Relaxed structures from a DFT study of Zn on Si's site in SiC (F-43m)

They can include metastable forms and reference structures, such as a clean host or a free molecule. Learned potentials proposed many of the starting structures, and made any amorphous part.

A periodic cell (C128Si127Zn, net moment 2 μB), relaxed in HSE06:
256
Lattice="-8.6976 8.6976 8.6976 8.6976 -8.6976 8.6976 8.6976 8.6976 -8.6976" pbc="T T T"
C 7.61 7.61 -7.61
Si 8.699 6.523 -6.523
Si 6.523 8.697 -6.523
C 7.61 5.437 -5.438
Si 6.524 6.527 -4.352
Si 6.522 10.87 -4.351
Si 4.349 4.349 -4.35
Si 13.041 4.345 -4.344
Si 10.869 6.518 -4.344
Si 4.348 8.698 -4.349
C 5.435 5.442 -3.268
C 9.779 5.433 -3.259
C 3.262 7.61 -3.261
C 7.61 7.612 -3.263
C 5.435 9.785 -3.262
C 3.262 11.96 -3.261
Si 4.349 2.177 -2.177
Si 13.048 2.174 -2.174
Si 2.173 4.348 -2.174
Si 10.872 4.349 -2.175
Si 6.525 4.36 -2.186
Si 4.349 6.524 -2.175
Si 8.697 6.525 -2.174
Si 2.178 8.694 -2.169
Si 6.523 8.698 -2.175
Si 4.348 10.872 -2.174
Si 2.173 13.046 -2.174
C 1.086 3.261 -1.087
C 5.436 3.281 -1.107
C 9.785 3.263 -1.089
C 14.134 3.253 -1.079
C 3.26 5.438 -1.089
C 7.61 5.44 -1.089
C 11.956 5.433 -1.082
C 1.086 7.609 -1.087
C 5.435 7.611 -1.087
C 9.777 7.611 -1.08
C 3.262 9.784 -1.086
C 1.087 11.959 -1.087
C 5.434 11.959 -1.087
C 3.261 14.133 -1.087
Si 0.001 -0.001 0.001
Si 13.046 0 0
Si 2.172 2.174 0
Si 6.535 2.197 -0.023
Si 10.878 2.179 -0.005
Si 15.221 2.17 0.004
Si -0.001 4.348 0.001
Si 4.349 4.351 -0.003
Si 8.701 4.356 -0.005
Si 2.173 6.523 0
Si 6.523 6.524 0
Si 4.349 8.697 0.001
Si 8.693 8.698 0.003
Si 2.173 10.871 0.001
Si -0.002 13.046 0.001
Si 4.346 13.046 0.003
C 5.361 1.194 0.98
C 3.263 -1.092 1.092
C 11.958 -1.087 1.087
C 1.088 1.086 1.088
C 9.792 1.092 1.082
C 14.133 1.085 1.089
C -1.087 3.26 1.089
C 3.253 3.27 1.084
C 7.615 3.271 1.081
C 11.962 3.263 1.087
C 1.085 5.437 1.088
C 5.435 5.436 1.087
C 9.786 5.439 1.087
C 3.261 7.61 1.087
C 7.607 7.611 1.089
C 1.085 9.783 1.086
C 5.435 9.785 1.088
C 3.259 11.957 1.087
C 1.085 14.132 1.087
Si 4.337 -2.186 2.2
Si 8.705 -2.185 2.189
Si 13.046 -2.174 2.174
Si 2.177 -0.002 2.176
Zn 6.472 -0.044 2.216
Si 10.872 0.001 2.173
Si 0.001 2.173 2.175
Si 4.34 2.182 2.187
Si 8.718 2.197 2.159
Si 13.046 2.174 2.174
Si -2.175 4.348 2.174
Si 6.524 4.35 2.173
Si 2.169 4.353 2.177
Si 10.881 4.359 2.171
Si -0.002 6.524 2.175
Si 4.348 6.523 2.174
Si 8.697 6.524 2.174
Si 2.174 8.698 2.174
Si 6.522 8.698 2.175
Si -0.004 10.869 2.174
Si 4.348 10.873 2.175
Si -2.175 13.047 2.174
Si 2.165 13.038 2.177
C 7.605 -3.262 3.267
C 11.959 -3.262 3.262
C 1.087 -1.088 3.262
C 9.788 -1.089 3.263
C 14.132 -1.086 3.26
C -1.087 1.086 3.261
C 3.263 1.083 3.266
C 11.958 1.087 3.261
C 7.718 1.196 3.343
C -3.262 3.261 3.261
C 1.087 3.26 3.263
C 5.434 3.266 3.263
C 9.802 3.28 3.261
C -1.088 5.436 3.262
C 3.26 5.437 3.262
C 7.61 5.436 3.262
C -3.261 7.611 3.262
C 1.086 7.61 3.261
C 5.436 7.61 3.26
C -1.09 9.783 3.261
C 3.261 9.785 3.26
C -3.262 11.959 3.261
C 1.079 11.952 3.26
C 3.239 14.111 3.265
C 5.35 -1.177 3.352
Si 0.001 0 4.349
Si 10.873 2.177 4.348
Si -0.001 4.348 4.348
Si 8.699 4.351 4.348
Si -2.175 6.523 4.348
Si 2.174 6.524 4.348
Si 6.523 6.523 4.349
Si -4.349 8.698 4.348
Si -0.001 8.698 4.348
Si 4.351 8.699 4.346
Si 8.695 8.697 4.347
Si -2.175 10.872 4.348
Si 2.173 10.872 4.347
Si -0.001 13.046 4.346
Si 8.694 -4.349 4.351
Si 6.497 -2.188 4.362
Si 10.874 -2.178 4.352
Si 4.337 -0.026 4.361
Si 8.705 -0.016 4.36
Si 2.175 2.171 4.35
Si 6.507 2.184 4.36
Si 4.345 4.352 4.351
C 7.61 -5.438 5.439
C 11.958 -5.435 5.434
C 9.784 -3.262 5.437
C 7.605 -1.093 5.436
C 1.085 1.087 5.438
C 5.431 1.083 5.436
C 9.792 1.09 5.444
C -1.088 3.259 5.434
C 3.26 3.261 5.436
C 7.612 3.271 5.445
C -3.263 5.435 5.435
C 1.087 5.435 5.434
C 5.435 5.437 5.437
C 9.785 5.437 5.437
C -1.088 7.61 5.436
C 3.267 7.611 5.43
C 7.61 7.61 5.436
C -3.262 9.785 5.436
C 1.088 9.785 5.432
C 5.436 9.785 5.435
C -1.088 11.961 5.432
C 3.258 11.954 5.439
C 5.432 -3.286 5.46
C 3.238 -1.091 5.459
Si 8.696 -6.525 6.524
Si 6.52 -4.359 6.533
Si 4.343 -2.18 6.526
Si 8.694 -2.177 6.524
Si 2.165 -0.002 6.532
Si 6.521 -0.002 6.521
Si -0.002 2.173 6.523
Si 4.346 2.171 6.523
Si 8.696 2.174 6.526
Si -2.179 4.343 6.518
Si 2.173 4.348 6.523
Si 6.519 4.354 6.529
Si -4.352 6.52 6.52
Si 0.002 6.524 6.52
Si 4.349 6.525 6.523
Si 8.697 6.523 6.524
Si -2.174 8.699 6.522
Si 2.184 8.701 6.513
Si 6.523 8.698 6.523
Si 0.003 10.876 6.516
C 7.611 -7.612 7.612
C 7.61 -3.264 7.613
C 5.434 -1.089 7.61
C -1.089 1.088 7.611
C 3.258 1.087 7.612
C 7.609 1.086 7.61
C 1.086 3.261 7.61
C 5.434 3.261 7.61
C -1.085 5.427 7.601
C 3.262 5.435 7.609
C 7.609 5.438 7.612
C -7.611 7.609 7.611
C -3.264 7.609 7.605
C 1.105 7.611 7.591
C 5.435 7.611 7.611
C -5.445 9.787 7.601
C -1.083 9.791 7.601
C 3.264 9.785 7.609
Si 4.35 -4.35 8.698
Si 2.173 -2.173 8.698
Si 6.522 -2.175 8.696
Si 4.348 0 8.696
Si 8.696 -0.001 8.697
Si -2.176 2.175 8.698
Si 2.173 2.174 8.699
Si 6.522 2.174 8.697
Si -0.002 4.346 8.698
Si 4.348 4.348 8.698
Si -6.523 6.522 8.701
Si -2.19 6.512 8.688
Si 2.176 6.524 8.695
Si 6.522 6.525 8.699
Si -4.358 8.685 8.689
Si 0.021 8.712 8.674
C -0.98 7.53 9.676
C 5.436 -3.261 9.785
C 3.261 -1.086 9.785
C 7.609 -1.087 9.784
C 1.085 1.088 9.786
C 5.435 1.086 9.784
C -1.089 3.262 9.786
C 3.262 3.26 9.785
C 7.608 3.261 9.784
C -3.267 5.436 9.789
C 1.094 5.428 9.782
C 5.435 5.436 9.785
Si 4.351 -2.172 10.871
Si 2.174 0 10.872
Si 6.522 -0.001 10.871
Si -0.002 2.175 10.873
Si 4.349 2.173 10.872
Si 2.178 4.344 10.875
Si -2.177 4.351 10.874
C 3.266 -3.256 11.959
C 1.086 -1.087 11.959
C -1.089 1.088 11.959
C 3.261 1.087 11.959
C -3.263 3.262 11.96
C 1.086 3.261 11.961
Si 4.349 -4.349 13.045
Si 2.174 -2.174 13.045
Si -2.175 2.176 13.047
Si 2.173 2.174 13.046
C 3.26 -1.088 14.132
C 1.085 1.087 14.132
Si 2.169 -0.003 15.216

A periodic cell (C128Si127Zn, charge -1, net moment 1 μB), relaxed in HSE06:
256
Lattice="-8.6976 8.6976 8.6976 8.6976 -8.6976 8.6976 8.6976 8.6976 -8.6976" pbc="T T T"
C 7.609 7.611 -7.61
Si 8.697 6.523 -6.523
Si 6.522 8.699 -6.523
C 7.609 5.436 -5.437
C 7.609 9.784 -5.435
C 5.434 11.955 -5.428
Si 6.519 6.523 -4.352
Si 8.698 4.35 -4.349
Si 4.347 8.7 -4.349
Si 8.695 8.698 -4.349
Si 6.52 10.872 -4.346
C 3.26 3.261 -3.262
C 7.612 3.266 -3.259
C 11.958 3.262 -3.262
C 5.434 5.435 -3.262
C 9.782 5.437 -3.264
C 3.261 7.611 -3.261
C 7.602 7.61 -3.269
C 5.434 9.782 -3.259
C 3.261 11.937 -3.239
Si 4.351 2.178 -2.171
Si 8.698 2.176 -2.173
Si 2.175 4.347 -2.176
Si 6.523 4.35 -2.173
Si 10.869 4.352 -2.174
Si 4.348 6.523 -2.174
Si 8.689 6.526 -2.181
Si 2.174 8.698 -2.172
Si 6.522 8.697 -2.175
Si 4.346 10.865 -2.166
C 3.26 1.087 -1.088
C 7.612 1.089 -1.083
C 11.958 1.086 -1.087
C 1.087 3.261 -1.088
C 5.434 3.266 -1.082
C 9.784 3.262 -1.087
C 14.133 3.251 -1.098
C 3.26 5.436 -1.087
C 7.608 5.436 -1.088
C 11.951 5.438 -1.091
C 1.087 7.611 -1.087
C 5.435 7.609 -1.086
C 9.762 7.61 -1.11
C 3.262 9.777 -1.079
C 7.606 9.787 -1.089
C 1.084 11.957 -1.083
Si 8.698 0 0.001
Si 13.046 0.001 0.001
Si 2.175 2.173 -0.001
Si 6.523 2.176 0.001
Si 10.869 2.175 0.003
Si 15.22 2.174 0.001
Si 0 4.349 0.001
Si 13.022 4.338 -0.011
Si 4.349 4.351 0.002
Si 8.701 4.353 0.004
Si 2.173 6.523 0.001
Si 6.526 6.524 0.001
Si -0.001 8.701 0.003
Si 4.349 8.694 0.004
Si 2.174 10.871 0.001
Si -0.002 13.046 0.001
C 3.261 -1.088 1.087
C 7.609 -1.088 1.087
C 11.96 -1.087 1.09
C 1.09 1.084 1.088
C 5.434 1.087 1.087
C 9.782 1.085 1.088
C 14.132 1.088 1.088
C -1.077 3.251 1.087
C 3.26 3.262 1.088
C 7.608 3.261 1.087
C 11.951 3.257 1.089
C 1.086 5.437 1.088
C 5.436 5.438 1.089
C 9.784 5.435 1.086
C -1.083 7.618 1.089
C 3.261 7.609 1.09
C 7.611 7.611 1.087
C 1.089 9.787 1.088
C 5.436 9.784 1.089
C -1.087 11.961 1.087
C 3.262 11.96 1.087
C 1.087 14.135 1.087
Si 4.348 -2.174 2.174
Si 8.697 -2.175 2.174
Si 13.045 -2.175 2.175
Si 2.176 -0.002 2.175
Si 6.519 -0.003 2.174
Si 10.872 0.002 2.175
Si 0.005 2.169 2.178
Si 4.348 2.175 2.174
Si 8.689 2.167 2.177
Si 13.044 2.18 2.176
Si -2.164 4.338 2.198
Si 2.173 4.35 2.175
Si 6.526 4.35 2.175
Si 10.864 4.346 2.195
Si -0.006 6.525 2.176
Si 4.349 6.524 2.175
Si 8.706 6.522 2.174
Si -2.172 8.705 2.195
Si 2.172 8.698 2.176
Si 6.526 8.697 2.174
Si 0.007 10.881 2.177
Si 4.348 10.872 2.174
Si -2.176 13.044 2.175
Si 2.177 13.05 2.174
C 3.263 -3.259 3.262
C 7.609 -3.261 3.263
C 11.959 -3.262 3.261
C 1.087 -1.087 3.262
C 5.433 -1.089 3.262
C 9.784 -1.087 3.262
C 14.131 -1.087 3.26
C 3.261 1.087 3.262
C 7.602 1.08 3.261
C 11.958 1.088 3.263
C 9.762 3.239 3.262
C 1.087 3.262 3.263
C 5.435 3.263 3.26
C 11.882 5.333 3.338
C -1.083 5.438 3.269
C 3.261 5.438 3.26
C 7.611 5.436 3.262
C 1.086 7.612 3.263
C 5.436 7.61 3.261
C -3.159 7.687 3.338
C -1.065 9.807 3.262
C 3.261 9.785 3.262
C -3.262 11.959 3.262
C 1.094 11.968 3.261
Si 10.873 -2.174 4.347
Si 8.695 0 4.349
Si 2.174 2.176 4.349
Si 6.522 2.174 4.349
Si 4.349 4.353 4.346
Si 2.172 6.524 4.349
Si 6.526 6.523 4.348
Si 10.876 6.499 4.344
Si -4.326 8.693 4.344
Si 4.348 8.696 4.347
Si 2.174 10.874 4.349
Si -4.349 13.043 4.348
Si 4.348 -4.348 4.35
Si 2.174 -2.173 4.351
Si 6.522 -2.174 4.35
Si 4.347 0 4.351
Si 10.867 2.176 4.353
Si 8.697 4.345 4.351
Si 13.025 4.346 4.356
Si -0.001 4.352 4.352
Si -2.172 6.544 4.356
Si -0.002 8.702 4.353
Si -2.171 10.872 4.351
C 7.611 -5.437 5.435
C 5.435 -3.261 5.437
C 9.787 -3.261 5.433
C 3.26 -1.086 5.437
C 7.609 -1.086 5.435
C 1.084 1.09 5.432
C 5.434 1.09 5.434
C 9.782 1.083 5.439
C -1.088 3.262 5.437
C 3.262 3.27 5.429
C 7.606 3.26 5.438
C -3.261 5.435 5.436
C 1.089 5.437 5.439
C 5.436 5.437 5.436
C 3.261 7.61 5.436
C 7.611 7.611 5.436
C 1.091 9.788 5.439
C 5.435 9.782 5.433
C 9.769 5.434 5.451
C -1.065 7.61 5.459
C -3.26 9.8 5.451
Si 6.522 -4.348 6.523
Si 4.347 -2.173 6.528
Si 8.703 -2.171 6.518
Si 2.17 0.004 6.525
Si 6.52 0.003 6.524
Si -0.002 2.176 6.523
Si 4.346 2.183 6.516
Si 8.695 2.174 6.525
Si 2.174 4.35 6.522
Si 6.522 4.349 6.525
Si 10.87 4.345 6.523
Si -2.179 4.353 6.52
Si -4.348 6.522 6.515
Si 0.007 6.526 6.532
Si 4.348 6.523 6.523
Si 8.694 6.521 6.527
Si -2.171 8.699 6.523
Si 2.174 8.698 6.525
Si 6.524 8.696 6.521
Si 4.345 10.866 6.518
C 7.611 -7.611 7.61
C 7.621 -3.262 7.599
C 5.434 -1.08 7.606
C 3.261 1.11 7.588
C 7.609 1.088 7.611
C -3.262 3.261 7.612
C 1.084 3.266 7.608
C 5.436 3.263 7.61
C -5.437 5.436 7.61
C -1.087 5.436 7.612
C 3.262 5.436 7.612
C 7.605 5.437 7.615
C -7.611 7.611 7.61
C -3.262 7.611 7.61
C 1.094 7.61 7.619
C 5.435 7.611 7.611
Si 2.167 -2.154 8.694
Si 6.534 -2.151 8.686
Si 0 0.002 8.694
Si 4.328 0.007 8.694
Si -2.176 2.176 8.697
Si 2.172 2.174 8.694
Si 6.519 2.171 8.702
Si -4.35 4.35 8.695
Si -0.002 4.35 8.697
Si 4.348 4.346 8.699
Si -6.523 6.523 8.694
Si -2.176 6.524 8.695
Si 2.177 6.523 8.702
Si 6.52 6.523 8.7
Si -8.696 8.696 8.696
Si -4.349 8.697 8.694
C 5.554 -3.38 9.667
C 3.185 -1.011 9.682
C 1.071 1.102 9.782
C 5.437 1.087 9.784
C -1.093 3.266 9.786
C 3.261 3.261 9.785
C -3.264 5.438 9.785
C 1.087 5.435 9.786
C 5.434 5.436 9.787
Si 2.179 -0.005 10.848
Zn 4.294 -2.121 10.926
Si -0.004 2.178 10.87
Si 4.349 2.166 10.871
Si 2.175 4.345 10.872
Si -2.177 4.351 10.872
C 1.092 -1.09 11.956
C -1.087 1.087 11.96
C 3.264 1.082 11.956
C -3.262 3.262 11.96
C 1.087 3.261 11.96
Si 0.008 -0.006 13.041
Si -2.174 2.173 13.045
Si 2.18 2.166 13.041
Si 0.001 4.347 13.045
C 3.264 -1.09 14.128
C 1.088 1.086 14.132
Si 2.18 -0.006 15.212
Si 0.002 2.172 15.218

A periodic cell (C128Si127Zn, charge -2), relaxed in HSE06:
256
Lattice="-8.6976 8.6976 8.6976 8.6976 -8.6976 8.6976 8.6976 8.6976 -8.6976" pbc="T T T"
C 7.609 7.611 -7.609
Si 8.697 6.524 -6.523
C 7.609 5.436 -5.436
Si 6.519 6.524 -4.352
Si 8.7 4.35 -4.347
C 3.261 3.263 -3.261
C 7.612 3.266 -3.259
C 11.958 3.262 -3.262
C 5.434 5.436 -3.262
C 9.784 5.436 -3.262
C 3.262 7.611 -3.262
C 7.602 7.61 -3.269
C 5.435 9.784 -3.261
C 3.262 11.939 -3.24
Si 4.352 2.18 -2.169
Si 8.7 2.178 -2.171
Si 6.524 4.35 -2.171
Si 10.878 4.355 -2.165
Si 4.348 6.524 -2.174
Si 8.692 6.527 -2.179
Si 2.172 8.697 -2.171
Si 6.521 8.7 -2.177
Si 4.345 10.867 -2.169
C 3.261 1.088 -1.086
C 7.612 1.09 -1.083
C 11.958 1.087 -1.087
C 14.132 3.241 -1.108
C 1.09 3.259 -1.09
C 5.434 3.27 -1.079
C 9.785 3.263 -1.085
C 3.26 5.437 -1.086
C 7.609 5.436 -1.087
C 1.087 7.611 -1.087
C 5.436 7.61 -1.086
C 9.763 7.61 -1.108
C 3.262 9.778 -1.079
C 7.606 9.788 -1.089
C 1.084 11.957 -1.083
Si 8.7 0.002 0.001
Si 13.047 0.005 0.001
Si 2.175 2.172 -0.001
Si 6.524 2.178 0.001
Si 10.878 2.183 0.007
Si 4.348 4.352 0.004
Si 8.706 4.355 0.007
Si 2.169 6.523 0.001
Si 6.527 6.525 0.001
Si 4.348 8.695 0.004
Si 2.172 10.87 0.001
C 7.609 -1.088 1.087
C 11.96 -1.086 1.09
C 1.094 1.08 1.089
C 5.434 1.087 1.087
C 9.784 1.087 1.088
C 14.133 1.088 1.087
C -1.067 3.241 1.088
C 3.26 3.262 1.088
C 7.609 3.262 1.088
C 11.958 3.263 1.088
C 1.085 5.436 1.087
C 5.436 5.438 1.09
C 9.785 5.436 1.088
C -1.089 7.611 1.087
C 3.26 7.609 1.09
C 7.611 7.611 1.087
C 1.087 9.785 1.087
C 5.436 9.785 1.088
C -1.088 11.96 1.088
C 3.262 11.96 1.087
C 1.087 14.135 1.087
Si 4.348 -2.174 2.175
Si 8.697 -2.174 2.175
Si 13.046 -2.174 2.175
Si 2.177 -0.003 2.175
Si 6.519 -0.003 2.175
Si 10.872 0.005 2.176
Si 15.219 0.005 2.174
Si 0.004 2.17 2.171
Si 4.348 2.175 2.175
Si 8.692 2.17 2.178
Si 13.046 2.188 2.175
Si 2.169 4.35 2.174
Si 6.527 4.35 2.176
Si 10.878 4.356 2.199
Si -0.014 6.524 2.175
Si 4.348 6.524 2.175
Si 8.71 6.523 2.175
Si -2.182 8.691 2.199
Si 2.169 8.697 2.176
Si 6.527 8.697 2.174
Si 0.004 10.877 2.178
Si 4.348 10.872 2.175
Si -2.176 13.042 2.176
Si 2.177 13.05 2.175
C 3.263 -3.259 3.263
C 7.609 -3.26 3.262
C 1.087 -1.088 3.263
C 5.433 -1.089 3.263
C 9.784 -1.086 3.261
C 14.131 -1.086 3.26
C -1.088 1.087 3.262
C 3.262 1.087 3.262
C 7.602 1.08 3.261
C 11.958 1.088 3.262
C 9.763 3.241 3.261
C -3.263 3.263 3.262
C 1.087 3.262 3.262
C 5.436 3.262 3.261
C -1.089 5.436 3.262
C 3.26 5.438 3.26
C 7.611 5.436 3.262
C 1.086 7.611 3.262
C 5.436 7.609 3.26
C -1.067 9.806 3.261
C 3.26 9.785 3.261
C -3.262 11.959 3.262
C 1.094 11.967 3.261
C 11.87 5.348 3.351
C -3.174 7.699 3.351
Si 10.874 -2.174 4.346
Si -0.004 0.002 4.348
Si 13.045 0.005 4.348
Si -2.182 2.183 4.343
Si 2.172 2.177 4.348
Si -0.01 4.355 4.343
Si 4.348 4.352 4.346
Si 13.021 4.356 4.343
Si -2.182 6.548 4.343
Si 2.169 6.524 4.348
Si 6.527 6.523 4.348
Si 10.878 6.499 4.343
Si -4.325 8.691 4.343
Si 4.348 8.695 4.346
Si -4.349 13.042 4.348
Si 4.349 -4.347 4.354
Si 2.175 -2.173 4.354
Si 6.521 -2.175 4.354
Si 4.347 -0.001 4.354
Si 8.694 -0.001 4.351
Si 6.521 2.172 4.351
Si 10.868 2.179 4.352
Si 8.701 4.346 4.352
Si -0.005 8.701 4.352
Si -2.172 10.869 4.352
Si 2.175 10.875 4.351
C 5.436 -3.262 5.437
C 9.792 -3.26 5.429
C 3.26 -1.086 5.437
C 7.61 -1.087 5.436
C 1.084 1.09 5.432
C 5.435 1.088 5.436
C 9.781 1.084 5.439
C -1.089 3.263 5.435
C 3.262 3.269 5.429
C 7.606 3.259 5.439
C -3.262 5.436 5.435
C 1.087 5.436 5.437
C 5.436 5.437 5.436
C -5.437 7.611 5.435
C 3.26 7.61 5.436
C 7.609 7.611 5.437
C 1.09 9.788 5.439
C 5.434 9.778 5.429
C 9.763 5.437 5.457
C -1.067 7.61 5.457
C -3.263 9.806 5.457
Si 6.525 -4.351 6.527
Si 10.872 -4.35 6.521
Si 4.348 -2.174 6.537
Si 8.702 -2.178 6.518
Si 2.171 0.003 6.527
Si 6.516 -0.006 6.532
Si -0.004 2.178 6.52
Si 4.344 2.18 6.519
Si 8.694 2.171 6.527
Si 6.521 4.347 6.526
Si 10.868 4.346 6.52
Si -2.182 4.355 6.515
Si 2.172 4.35 6.521
Si -4.35 6.523 6.511
Si 0.004 6.527 6.529
Si 4.348 6.524 6.524
Si 8.692 6.52 6.529
Si -2.172 8.701 6.52
Si 2.175 8.7 6.526
Si 6.524 8.697 6.521
Si 4.351 10.867 6.518
C 3.261 -3.261 7.612
C 7.63 -3.26 7.59
C 5.435 -1.087 7.612
C 3.262 1.108 7.59
C 7.608 1.086 7.612
C -3.262 3.262 7.612
C 1.084 3.266 7.608
C 5.435 3.263 7.61
C -5.437 5.436 7.61
C -1.088 5.436 7.612
C 3.262 5.436 7.611
C 7.602 5.437 7.618
C -7.612 7.611 7.612
C -3.262 7.611 7.61
C 1.094 7.61 7.618
C 5.434 7.611 7.611
C 7.612 9.781 7.608
Si 6.525 -6.519 8.695
Si 8.693 -4.351 8.695
Si 4.372 -4.342 8.705
Si 6.516 -2.199 8.704
Si 2.18 -2.15 8.705
Si 0.003 0.003 8.695
Si 4.323 -0.006 8.705
Si 8.688 -0.006 8.704
Si -2.176 2.177 8.696
Si 2.171 2.171 8.695
Si 6.516 2.166 8.704
Si -0.004 4.35 8.696
Si 4.347 4.345 8.699
Si 8.694 4.347 8.699
Si -4.351 4.35 8.694
Si -6.523 6.523 8.694
Si -2.176 6.524 8.694
Si 2.177 6.524 8.701
Si 6.519 6.523 8.701
Si -8.696 8.697 8.696
Si -4.349 8.697 8.694
C 5.524 -3.35 9.696
C 3.172 -0.998 9.696
C 1.065 1.108 9.786
C 5.435 1.086 9.785
C -1.096 3.269 9.786
C 3.26 3.261 9.785
C -3.264 5.438 9.785
C 1.087 5.436 9.786
C 5.433 5.436 9.787
C -5.435 7.609 9.785
Si 6.516 -4.342 10.848
Si 2.18 -0.006 10.848
Zn 4.348 -2.174 10.872
Si -0.006 2.18 10.869
Si 4.348 2.162 10.872
Si 2.175 4.345 10.871
Si -2.178 4.352 10.872
C 1.087 -1.087 11.96
C -1.089 1.088 11.96
C 3.261 1.086 11.96
C -3.263 3.262 11.96
C 1.086 3.263 11.96
C 3.263 5.436 11.958
Si 0.008 -0.006 13.04
Si -2.174 2.172 13.046
Si 2.18 2.166 13.041
Si 0.002 4.347 13.046
C 1.088 1.086 14.133
C -1.086 3.259 14.13
Si 2.18 -0.006 15.212
Si 0.002 2.171 15.218
